Relaxed structures from a DFT study of the Σ65 (740)[001] symmetric tilt grain boundary in fcc Ir

They can include metastable forms and reference structures, such as a clean host or a free molecule. Learned potentials proposed many of the starting structures, and made any amorphous part.

The cleaved cell (Ir106), relaxed in r2SCAN:
106
Lattice="3.845 0 0 1.9225 15.4996 0 0 0 39.0783" pbc="T T F"
Ir 2.885 10.095 6.655
Ir 2.885 7.512 7.325
Ir 4.808 11.738 7.536
Ir 0.963 0.564 7.83
Ir 2.885 4.906 8.022
Ir 4.808 9.135 8.079
Ir 2.885 13.449 8.407
Ir 2.885 2.242 8.658
Ir 0.963 6.51 8.817
Ir 2.885 10.843 9.112
Ir 4.808 15.124 9.288
Ir 0.963 3.905 9.508
Ir 2.885 8.203 9.841
Ir 4.808 12.545 10.061
Ir 0.963 1.335 10.292
Ir 2.885 5.595 10.535
Ir 4.808 9.893 10.767
Ir 2.885 14.191 11.004
Ir 2.885 2.986 11.27
Ir 0.963 7.254 11.483
Ir 2.885 11.556 11.684
Ir 2.885 0.356 11.957
Ir 0.963 4.62 12.214
Ir 2.885 8.917 12.408
Ir 4.808 13.213 12.669
Ir 0.963 1.995 12.891
Ir 2.885 6.285 13.096
Ir 4.808 10.6 13.376
Ir 2.885 14.883 13.632
Ir 2.885 3.652 13.893
Ir 4.808 7.956 14.076
Ir 2.885 12.264 14.317
Ir 2.885 1.052 14.58
Ir 0.963 5.315 14.824
Ir 2.885 9.633 15.049
Ir 4.808 13.937 15.28
Ir 0.963 2.682 15.555
Ir 2.885 6.976 15.7
Ir 4.808 11.326 15.981
Ir 0.963 0.125 16.272
Ir 2.885 4.369 16.513
Ir 4.808 8.673 16.646
Ir 2.885 12.991 16.922
Ir 2.885 1.763 17.334
Ir 0.963 6.045 17.477
Ir 2.885 10.363 17.663
Ir 4.808 14.659 17.902
Ir 0.963 3.458 18.101
Ir 2.885 7.729 18.187
Ir 4.808 11.991 18.644
Ir 4.808 9.442 19.299
Ir 2.885 5.314 19.355
Ir 2.885 13.747 19.368
Ir 0.963 1.11 19.477
Ir 2.885 11.042 20.37
Ir 0.963 3.76 20.529
Ir 2.885 8.21 20.563
Ir 4.808 14.994 20.639
Ir 0.963 6.333 21.111
Ir 2.885 2.018 21.315
Ir 2.885 13.258 21.788
Ir 4.808 8.963 22.024
Ir 2.885 4.65 22.077
Ir 0.963 0.377 22.315
Ir 4.808 11.547 22.494
Ir 2.885 7.283 22.923
Ir 0.963 2.974 23.058
Ir 4.808 14.193 23.319
Ir 2.885 9.924 23.611
Ir 0.963 5.615 23.772
Ir 2.885 1.325 23.999
Ir 2.885 12.485 24.306
Ir 4.808 8.228 24.566
Ir 2.885 3.932 24.709
Ir 2.885 15.147 24.944
Ir 4.808 10.857 25.272
Ir 2.885 6.554 25.518
Ir 0.963 2.27 25.685
Ir 4.808 13.472 25.939
Ir 2.885 9.19 26.192
Ir 0.963 4.886 26.39
Ir 2.885 0.604 26.639
Ir 2.885 11.803 26.935
Ir 0.963 7.507 27.183
Ir 2.885 3.221 27.355
Ir 2.885 14.443 27.567
Ir 4.808 10.155 27.887
Ir 2.885 5.839 28.11
Ir 0.963 1.567 28.302
Ir 4.808 12.788 28.538
Ir 2.885 8.519 28.809
Ir 0.963 4.191 28.995
Ir 4.808 15.39 29.224
Ir 2.885 11.103 29.599
Ir 0.963 6.825 29.753
Ir 2.885 2.517 29.952
Ir 2.885 13.693 30.25
Ir 4.808 9.42 30.475
Ir 2.885 5.086 30.764
Ir 0.963 0.809 30.983
Ir 4.808 12.09 31.07
Ir 2.885 7.678 31.338
Ir 0.963 3.429 31.591
Ir 4.808 14.704 31.748
Ir 0.963 6.046 32.204
Ir 2.885 1.765 32.423
